Relaxed structures: P-3m1 Sb2Te(0001) on Fm-3m TiN(100)

8 cells of Sb2Te(0001) on 15 of TiN(100), with [11-20] along [011]; the film is strained by +4.0% and +0.1% in the plane and −2.9% along its normal. The learned potential PET-MAD placed the film on the substrate, for up to three pairs of terminations. DFT then relaxed up to 6 Å on each side of the interface, with the rest of the substrate held and the rest of the film rigid, and the same atoms of each slab alone.

The interface (90 N, 48 Sb, 24 Te and 90 Ti atoms), relaxed in r2SCAN+rVV10:
252
Lattice="8.9787 0 0 0 14.9645 0 0 0 43.2" pbc="T T F"
N 0.001 0 7.502
N 2.994 0 7.502
N 5.987 0 7.502
N 0.001 2.993 7.502
N 2.994 2.993 7.502
N 5.987 2.993 7.502
N 0.001 5.985 7.502
N 2.994 5.985 7.502
N 5.987 5.985 7.502
N 0.001 8.978 7.502
N 2.994 8.978 7.502
N 5.987 8.978 7.502
N 0.001 11.971 7.502
N 2.994 11.971 7.502
N 5.987 11.971 7.502
Ti 1.496 1.494 7.684
Ti 4.489 1.494 7.684
Ti 7.482 1.494 7.684
Ti 1.496 4.487 7.684
Ti 4.489 4.487 7.684
Ti 7.482 4.487 7.684
Ti 1.496 7.48 7.684
Ti 4.489 7.48 7.684
Ti 7.482 7.48 7.684
Ti 1.496 10.473 7.684
Ti 4.489 10.473 7.684
Ti 7.482 10.473 7.684
Ti 1.496 13.466 7.684
Ti 4.489 13.466 7.684
Ti 7.482 13.466 7.684
N 1.496 1.495 9.665
N 4.489 1.495 9.665
N 7.482 1.495 9.665
Ti 2.991 2.991 9.685
Ti 5.984 2.991 9.685
Ti 8.976 2.991 9.685
N 1.496 4.488 9.665
N 4.489 4.488 9.665
N 7.482 4.488 9.665
Ti 2.991 5.984 9.685
Ti 5.984 5.984 9.685
Ti 8.976 5.984 9.685
N 1.496 7.48 9.665
N 4.489 7.48 9.665
N 7.482 7.48 9.665
Ti 2.991 8.977 9.685
Ti 5.984 8.977 9.685
Ti 8.976 8.977 9.685
N 1.496 10.473 9.665
N 4.489 10.473 9.665
N 7.482 10.473 9.665
Ti 2.991 11.969 9.685
Ti 5.984 11.969 9.685
Ti 8.976 11.969 9.685
N 1.496 13.466 9.665
N 4.489 13.466 9.665
N 7.482 13.466 9.665
Ti 2.991 14.962 9.685
Ti 5.984 14.962 9.685
Ti 8.976 14.962 9.685
N -0.001 -0.001 11.795
N 2.992 -0.001 11.795
N 5.985 -0.001 11.795
Ti 1.494 1.496 11.765
Ti 4.487 1.496 11.765
Ti 7.48 1.496 11.765
N -0.001 2.992 11.795
N 2.992 2.992 11.795
N 5.985 2.992 11.795
Ti 1.494 4.489 11.765
Ti 4.487 4.489 11.765
Ti 7.48 4.489 11.765
N -0.001 5.984 11.795
N 2.992 5.984 11.795
N 5.985 5.984 11.795
Ti 1.494 7.482 11.765
Ti 4.487 7.482 11.765
Ti 7.48 7.482 11.765
N -0.001 8.977 11.795
N 2.992 8.977 11.795
N 5.985 8.977 11.795
Ti 1.494 10.475 11.765
Ti 4.487 10.475 11.765
Ti 7.48 10.475 11.765
N -0.001 11.97 11.795
N 2.992 11.97 11.795
N 5.985 11.97 11.795
Ti 1.494 13.468 11.765
Ti 4.487 13.468 11.765
Ti 7.48 13.468 11.765
N 1.496 1.493 13.87
N 4.486 1.492 13.871
N 7.479 1.494 13.872
Ti 0 2.985 13.914
Ti 2.992 2.994 13.911
Ti 5.983 2.989 13.914
N 1.493 4.487 13.858
N 4.488 4.487 13.86
N 7.482 4.487 13.854
Ti 2.991 5.981 13.906
Ti 5.984 5.986 13.906
Ti 8.977 5.992 13.905
N 1.496 7.484 13.857
N 4.486 7.485 13.857
N 7.479 7.484 13.86
Ti 2.99 8.986 13.917
Ti 5.985 8.981 13.914
Ti 8.975 8.977 13.912
N 1.493 10.478 13.871
N 4.489 10.477 13.874
N 7.481 10.479 13.872
Ti 0.001 11.976 13.929
Ti 2.993 11.973 13.921
Ti 5.982 11.975 13.927
N 1.494 13.467 13.877
N 4.488 13.469 13.879
N 7.481 13.466 13.879
Ti 2.99 14.957 13.928
Ti 5.986 14.961 13.926
Ti 8.974 14.962 13.921
N 2.994 -0.001 16.033
N 5.977 0.001 16.04
Ti 1.495 1.499 15.989
Ti 4.488 1.51 15.992
Ti 7.478 1.478 15.993
N 2.99 2.989 16.017
N 5.987 2.99 16.019
N 8.975 2.989 16.01
Ti 1.504 4.479 15.96
Ti 4.482 4.475 15.966
Ti 7.477 4.485 15.953
N 2.991 5.988 15.998
N 5.984 5.984 15.998
N 8.976 5.984 15.994
Ti 1.489 7.491 15.959
Ti 4.493 7.486 15.959
Ti 7.478 7.502 15.967
N 2.993 8.983 16.014
N 5.979 8.981 16.025
N 8.977 8.982 16.02
Ti 1.491 10.475 15.99
Ti 4.495 10.489 15.996
Ti 7.474 10.458 15.995
N 2.99 11.973 16.032
N 5.99 11.972 16.043
N 8.972 11.972 16.035
Ti 1.494 13.468 16.002
Ti 4.493 13.455 16.008
Ti 7.474 13.481 16.007
N 0 14.963 16.031
Ti 2.988 0.003 18.016
Ti 5.999 3.014 18.026
Ti 8.974 3 17.99
N 7.499 4.509 18.04
Ti 2.991 5.988 17.976
Ti 5.987 5.98 17.976
Ti 8.975 5.984 17.967
Ti 2.988 8.975 17.989
Ti 0.001 11.966 18.019
Ti -0.001 0.01 18.082
Ti 5.962 0.015 18.073
N 1.504 1.517 18.115
N 4.476 1.527 18.104
N 7.478 1.515 18.131
Ti 2.99 3.018 18.059
N 1.47 4.507 18.082
N 4.5 4.505 18.099
N 1.517 7.463 18.07
N 4.465 7.455 18.054
N 7.47 7.461 18.097
Ti 8.976 8.95 18.057
Ti 5.964 8.954 18.054
N 7.489 10.447 18.108
N 1.483 10.457 18.119
N 4.491 10.462 18.131
Ti 2.991 11.96 18.083
Ti 6.007 11.966 18.072
N 1.496 13.468 18.133
N 4.484 13.466 18.139
N 7.483 13.479 18.134
Sb 2.74 3.941 20.991
Sb 0.343 8.015 20.991
Sb 5.095 8.103 21.006
Sb 0.355 0.321 21.072
Sb 5.042 0.399 21.089
Sb 7.053 4.115 21.051
Sb 2.725 11.654 21.079
Sb 7.054 11.729 21.093
Sb 2.722 6.67 22.18
Sb 0.403 2.865 22.456
Sb 7.173 6.687 22.52
Sb 0.414 10.461 22.516
Sb 2.697 14.143 22.492
Sb 4.933 2.869 22.618
Sb 4.925 10.46 22.649
Sb 7.159 14.127 22.655
Sb 2.655 1.747 24.737
Sb 0.443 5.493 24.706
Sb 4.914 5.489 24.717
Sb 2.655 9.222 24.701
Sb 7.162 9.216 24.733
Sb 0.446 12.97 24.737
Sb 7.166 1.739 24.755
Sb 4.911 12.971 24.756
Sb 0.428 0.506 26.222
Sb 4.918 0.506 26.222
Sb 2.673 4.247 26.222
Sb 7.163 4.247 26.222
Sb 0.428 7.988 26.222
Sb 4.918 7.988 26.222
Sb 2.673 11.729 26.222
Sb 7.163 11.729 26.222
Te 0.428 2.969 28.673
Te 4.917 2.969 28.673
Te 2.673 6.711 28.673
Te 7.162 6.711 28.673
Te 0.428 10.452 28.673
Te 4.917 10.452 28.673
Te 2.673 14.193 28.673
Te 7.162 14.193 28.673
Sb 2.673 1.733 30.319
Sb 7.162 1.733 30.319
Sb 0.428 5.474 30.319
Sb 4.917 5.474 30.319
Sb 2.673 9.215 30.319
Sb 7.162 9.215 30.319
Sb 0.428 12.956 30.319
Sb 4.917 12.956 30.319
Te 0.427 0.546 32.192
Te 4.916 0.546 32.192
Te 2.671 4.288 32.192
Te 7.161 4.288 32.192
Te 0.427 8.029 32.192
Te 4.916 8.029 32.192
Te 2.671 11.77 32.192
Te 7.161 11.77 32.192
Sb 0.429 3.084 34.114
Sb 4.919 3.084 34.114
Sb 2.674 6.825 34.114
Sb 7.163 6.825 34.114
Sb 0.429 10.566 34.114
Sb 4.919 10.566 34.114
Sb 2.674 14.307 34.114
Sb 7.163 14.307 34.114
Te 2.676 1.861 35.746
Te 7.165 1.861 35.746
Te 0.431 5.603 35.746
Te 4.921 5.603 35.746
Te 2.676 9.344 35.746
Te 7.165 9.344 35.746
Te 0.431 13.085 35.746
Te 4.921 13.085 35.746

The strained slab of P-3m1 Sb2Te(0001) alone (48 Sb and 24 Te atoms), relaxed in r2SCAN+rVV10:
72
Lattice="8.9787 0 0 0 14.9645 0 0 0 28" pbc="T T F"
Sb 0.427 0.449 6.575
Sb 4.916 0.448 6.572
Sb 2.672 4.193 6.575
Sb 7.161 4.192 6.573
Sb 0.427 7.935 6.572
Sb 4.917 7.933 6.572
Sb 2.671 11.673 6.571
Sb 7.162 11.672 6.571
Sb 0.427 2.963 8.07
Sb 4.918 2.962 8.069
Sb 2.672 6.707 8.071
Sb 7.162 6.705 8.069
Sb 0.428 10.446 8.071
Sb 4.917 10.446 8.07
Sb 2.673 14.185 8.071
Sb 7.161 14.184 8.07
Sb 2.668 1.748 10.36
Sb 7.158 1.748 10.36
Sb 0.424 5.49 10.36
Sb 4.913 5.49 10.359
Sb 2.669 9.231 10.36
Sb 7.158 9.231 10.36
Sb 0.424 12.972 10.36
Sb 4.913 12.971 10.36
Sb 0.424 0.521 11.848
Sb 4.913 0.521 11.848
Sb 2.669 4.262 11.848
Sb 7.158 4.262 11.848
Sb 0.424 8.003 11.848
Sb 4.913 8.003 11.848
Sb 2.669 11.745 11.848
Sb 7.158 11.745 11.848
Te 0.423 2.985 14.3
Te 4.913 2.985 14.3
Te 2.668 6.726 14.3
Te 7.157 6.726 14.3
Te 0.423 10.467 14.3
Te 4.913 10.467 14.3
Te 2.668 14.208 14.3
Te 7.157 14.208 14.3
Sb 2.668 1.748 15.945
Sb 7.157 1.748 15.945
Sb 0.423 5.489 15.945
Sb 4.913 5.489 15.945
Sb 2.668 9.23 15.945
Sb 7.157 9.23 15.945
Sb 0.423 12.972 15.945
Sb 4.913 12.972 15.945
Te 0.422 0.562 17.819
Te 4.911 0.562 17.819
Te 2.667 4.303 17.819
Te 7.156 4.303 17.819
Te 0.422 8.044 17.819
Te 4.911 8.044 17.819
Te 2.667 11.785 17.819
Te 7.156 11.785 17.819
Sb 0.425 3.099 19.741
Sb 4.914 3.099 19.741
Sb 2.67 6.84 19.741
Sb 7.159 6.84 19.741
Sb 0.425 10.582 19.741
Sb 4.914 10.582 19.741
Sb 2.67 14.323 19.741
Sb 7.159 14.323 19.741
Te 2.671 1.877 21.373
Te 7.161 1.877 21.373
Te 0.427 5.618 21.373
Te 4.916 5.618 21.373
Te 2.671 9.359 21.373
Te 7.161 9.359 21.373
Te 0.427 13.1 21.373
Te 4.916 13.1 21.373

The interface (90 N, 48 Sb, 24 Te and 90 Ti atoms), relaxed in r2SCAN+rVV10:
252
Lattice="8.9787 0 0 0 14.9645 0 0 0 43.2" pbc="T T F"
N 0.001 0 7.453
N 2.994 0 7.453
N 5.987 0 7.453
N 0.001 2.993 7.453
N 2.994 2.993 7.453
N 5.987 2.993 7.453
N 0.001 5.985 7.453
N 2.994 5.985 7.453
N 5.987 5.985 7.453
N 0.001 8.978 7.453
N 2.994 8.978 7.453
N 5.987 8.978 7.453
N 0.001 11.971 7.453
N 2.994 11.971 7.453
N 5.987 11.971 7.453
Ti 1.496 1.494 7.635
Ti 4.489 1.494 7.635
Ti 7.482 1.494 7.635
Ti 1.496 4.487 7.635
Ti 4.489 4.487 7.635
Ti 7.482 4.487 7.635
Ti 1.496 7.48 7.635
Ti 4.489 7.48 7.635
Ti 7.482 7.48 7.635
Ti 1.496 10.473 7.635
Ti 4.489 10.473 7.635
Ti 7.482 10.473 7.635
Ti 1.496 13.466 7.635
Ti 4.489 13.466 7.635
Ti 7.482 13.466 7.635
N 1.496 1.495 9.616
N 4.489 1.495 9.616
N 7.482 1.495 9.616
Ti 2.991 2.991 9.636
Ti 5.984 2.991 9.636
Ti 8.976 2.991 9.636
N 1.496 4.488 9.616
N 4.489 4.488 9.616
N 7.482 4.488 9.616
Ti 2.991 5.984 9.636
Ti 5.984 5.984 9.636
Ti 8.976 5.984 9.636
N 1.496 7.48 9.616
N 4.489 7.48 9.616
N 7.482 7.48 9.616
Ti 2.991 8.977 9.636
Ti 5.984 8.977 9.636
Ti 8.976 8.977 9.636
N 1.496 10.473 9.616
N 4.489 10.473 9.616
N 7.482 10.473 9.616
Ti 2.991 11.969 9.636
Ti 5.984 11.969 9.636
Ti 8.976 11.969 9.636
N 1.496 13.466 9.616
N 4.489 13.466 9.616
N 7.482 13.466 9.616
Ti 2.991 14.962 9.636
Ti 5.984 14.962 9.636
Ti 8.976 14.962 9.636
N -0.001 -0.001 11.746
N 2.992 -0.001 11.746
N 5.985 -0.001 11.746
Ti 1.494 1.496 11.716
Ti 4.487 1.496 11.716
Ti 7.48 1.496 11.716
N -0.001 2.992 11.746
N 2.992 2.992 11.746
N 5.985 2.992 11.746
Ti 1.494 4.489 11.716
Ti 4.487 4.489 11.716
Ti 7.48 4.489 11.716
N -0.001 5.984 11.746
N 2.992 5.984 11.746
N 5.985 5.984 11.746
Ti 1.494 7.482 11.716
Ti 4.487 7.482 11.716
Ti 7.48 7.482 11.716
N -0.001 8.977 11.746
N 2.992 8.977 11.746
N 5.985 8.977 11.746
Ti 1.494 10.475 11.716
Ti 4.487 10.475 11.716
Ti 7.48 10.475 11.716
N -0.001 11.97 11.746
N 2.992 11.97 11.746
N 5.985 11.97 11.746
Ti 1.494 13.468 11.716
Ti 4.487 13.468 11.716
Ti 7.48 13.468 11.716
N 1.496 1.494 13.81
N 4.489 1.494 13.804
N 7.48 1.494 13.808
N 1.494 4.492 13.808
N 4.488 4.491 13.812
N 7.482 4.492 13.809
N 1.496 7.484 13.825
N 4.489 7.486 13.824
N 7.48 7.485 13.823
N 1.496 10.475 13.828
N 4.488 10.473 13.829
N 7.481 10.474 13.827
N 1.494 13.464 13.82
N 4.487 13.465 13.821
N 7.482 13.464 13.819
Ti 0 0 13.862
Ti 2.992 2.994 13.857
Ti 5.985 2.998 13.856
Ti 8.978 2.988 13.857
Ti 2.993 5.988 13.866
Ti 5.983 5.986 13.865
Ti 8.976 5.993 13.868
Ti 0 8.98 13.872
Ti 2.989 8.981 13.878
Ti 5.987 8.981 13.879
Ti 2.993 11.968 13.875
Ti 5.983 11.969 13.871
Ti 8.976 11.965 13.877
Ti 2.99 14.961 13.864
Ti 5.986 14.957 13.863
Ti 1.492 1.485 15.915
Ti 4.487 1.494 15.903
Ti 7.487 1.489 15.909
N 5.985 2.993 15.949
Ti 1.499 4.49 15.913
Ti 4.488 4.506 15.921
Ti 7.479 4.495 15.913
Ti 1.502 7.494 15.948
Ti 4.484 7.469 15.946
Ti 7.479 7.483 15.943
Ti 1.497 13.476 15.938
Ti 4.486 13.451 15.94
Ti 7.482 13.469 15.936
N 0 2.993 15.953
N 2.993 2.992 15.953
N 0.001 5.99 15.968
N 2.988 5.987 15.978
N 5.986 5.989 15.976
N 2.998 8.979 15.994
N 5.981 8.979 15.988
N 8.977 8.979 15.987
Ti 1.502 10.464 15.956
Ti 4.484 10.488 15.957
Ti 7.481 10.474 15.951
N 0.002 11.97 15.983
N 2.986 11.972 15.99
N 5.987 11.97 15.985
N 2.996 14.962 15.968
N 5.983 14.961 15.961
N 8.977 14.96 15.97
Ti 5.983 0.008 17.943
Ti 0 2.985 17.935
Ti 2.997 2.986 17.937
Ti 5.985 2.993 17.927
Ti 8.977 5.979 17.949
Ti 3.004 0.019 17.972
Ti 8.977 0.019 17.998
N 1.509 1.507 18.038
N 4.505 1.511 17.981
N 7.46 1.509 18.024
N 1.478 4.464 17.999
N 4.482 4.47 18.047
N 7.503 4.47 18.02
Ti 2.98 5.963 18.002
Ti 5.986 5.964 18.006
Ti 0 8.974 18.036
Ti 3.007 8.975 18.022
Ti 5.987 8.974 17.978
Ti 2.978 11.988 18.024
Ti 5.987 11.982 18.031
Ti 8.976 11.975 17.967
N 1.484 13.497 18.045
N 1.5 7.47 18.076
N 4.496 7.455 18.054
N 7.472 7.466 18.066
N 1.494 10.474 18.078
N 4.492 10.49 18.074
N 7.482 10.478 18.074
N 4.487 13.486 18.07
N 7.492 13.489 18.055
Te 8.758 1.009 20.983
Te 4.081 1.152 21.004
Te 6.371 5.018 20.974
Te 2.107 5.099 20.958
Te 8.741 8.679 21.018
Te 4.089 8.768 20.985
Te 6.372 12.297 21.023
Te 2.113 12.367 21.006
Sb 4.184 3.729 22.642
Sb 8.696 3.659 22.687
Sb 2.015 7.441 22.675
Sb 6.442 7.382 22.684
Sb 4.176 11.141 22.689
Sb 8.698 11.084 22.69
Sb 6.464 14.842 22.671
Sb 1.999 14.88 22.684
Te 6.504 2.47 24.441
Te 8.658 6.166 24.43
Te 1.931 2.491 24.473
Te 4.234 6.218 24.497
Te 6.518 9.957 24.538
Te 8.648 13.698 24.538
Te 1.92 9.989 24.568
Te 4.245 13.727 24.574
Sb 4.208 1.279 26.463
Sb 8.697 1.279 26.463
Sb 1.963 5.02 26.463
Sb 6.453 5.02 26.463
Sb 4.208 8.761 26.463
Sb 8.697 8.761 26.463
Sb 1.963 12.502 26.463
Sb 6.453 12.502 26.463
Te 1.966 0.044 28.107
Te 6.456 0.044 28.107
Te 4.211 3.785 28.107
Te 8.701 3.785 28.107
Te 1.966 7.527 28.107
Te 6.456 7.527 28.107
Te 4.211 11.268 28.107
Te 8.701 11.268 28.107
Sb 1.965 2.506 30.559
Sb 6.455 2.506 30.559
Sb 4.21 6.247 30.559
Sb 8.699 6.247 30.559
Sb 1.965 9.988 30.559
Sb 6.455 9.988 30.559
Sb 4.21 13.729 30.559
Sb 8.699 13.729 30.559
Sb 4.211 1.287 32.025
Sb 8.7 1.287 32.025
Sb 1.966 5.028 32.025
Sb 6.455 5.028 32.025
Sb 4.211 8.769 32.025
Sb 8.7 8.769 32.025
Sb 1.966 12.51 32.025
Sb 6.455 12.51 32.025
Sb 1.971 0.081 34.296
Sb 6.46 0.081 34.296
Sb 4.216 3.822 34.296
Sb 8.705 3.822 34.296
Sb 1.971 7.563 34.296
Sb 6.46 7.563 34.296
Sb 4.216 11.305 34.296
Sb 8.705 11.305 34.296
Sb 1.969 2.604 35.77
Sb 6.458 2.604 35.77
Sb 4.214 6.345 35.77
Sb 8.703 6.345 35.77
Sb 1.969 10.086 35.77
Sb 6.458 10.086 35.77
Sb 4.214 13.827 35.77
Sb 8.703 13.827 35.77

The strained slab of P-3m1 Sb2Te(0001) alone (48 Sb and 24 Te atoms), relaxed in r2SCAN+rVV10:
72
Lattice="8.9787 0 0 0 14.9645 0 0 0 28" pbc="T T F"
Te 4.224 1.192 6.594
Te 8.714 1.192 6.595
Te 1.98 4.933 6.593
Te 6.47 4.932 6.594
Te 4.225 8.672 6.594
Te 8.714 8.672 6.592
Te 1.98 12.413 6.597
Te 6.469 12.413 6.596
Sb 4.222 3.695 8.221
Sb 8.713 3.696 8.222
Sb 1.978 7.436 8.221
Sb 6.468 7.436 8.222
Sb 4.223 11.175 8.223
Sb 8.712 11.175 8.222
Sb 1.978 14.919 8.222
Sb 6.467 14.918 8.221
Te 6.469 2.506 10.15
Te 8.713 13.729 10.15
Te 1.979 2.506 10.15
Te 4.223 6.247 10.15
Te 8.713 6.247 10.151
Te 1.979 9.988 10.151
Te 6.468 9.987 10.151
Te 4.223 13.729 10.15
Sb 4.22 1.305 12.067
Sb 8.71 1.305 12.067
Sb 1.976 5.046 12.067
Sb 6.465 5.046 12.067
Sb 4.22 8.787 12.067
Sb 8.71 8.787 12.067
Sb 1.976 12.528 12.067
Sb 6.465 12.528 12.067
Te 1.979 0.07 13.711
Te 6.468 0.07 13.711
Te 4.223 3.811 13.711
Te 8.713 3.811 13.711
Te 1.979 7.553 13.711
Te 6.468 7.553 13.711
Te 4.223 11.294 13.711
Te 8.713 11.294 13.711
Sb 1.977 2.532 16.163
Sb 6.467 2.532 16.163
Sb 4.222 6.273 16.163
Sb 8.711 6.273 16.163
Sb 1.977 10.014 16.163
Sb 6.467 10.014 16.163
Sb 4.222 13.755 16.163
Sb 8.711 13.755 16.163
Sb 4.223 1.313 17.629
Sb 8.712 1.313 17.629
Sb 1.978 5.054 17.629
Sb 6.468 5.054 17.629
Sb 4.223 8.795 17.629
Sb 8.712 8.795 17.629
Sb 1.978 12.536 17.629
Sb 6.468 12.536 17.629
Sb 1.983 0.107 19.9
Sb 6.472 0.107 19.9
Sb 4.228 3.848 19.9
Sb 8.717 3.848 19.9
Sb 1.983 7.589 19.9
Sb 6.472 7.589 19.9
Sb 4.228 11.331 19.9
Sb 8.717 11.331 19.9
Sb 1.981 2.63 21.374
Sb 6.47 2.63 21.374
Sb 4.226 6.371 21.374
Sb 8.715 6.371 21.374
Sb 1.981 10.112 21.374
Sb 6.47 10.112 21.374
Sb 4.226 13.853 21.374
Sb 8.715 13.853 21.374
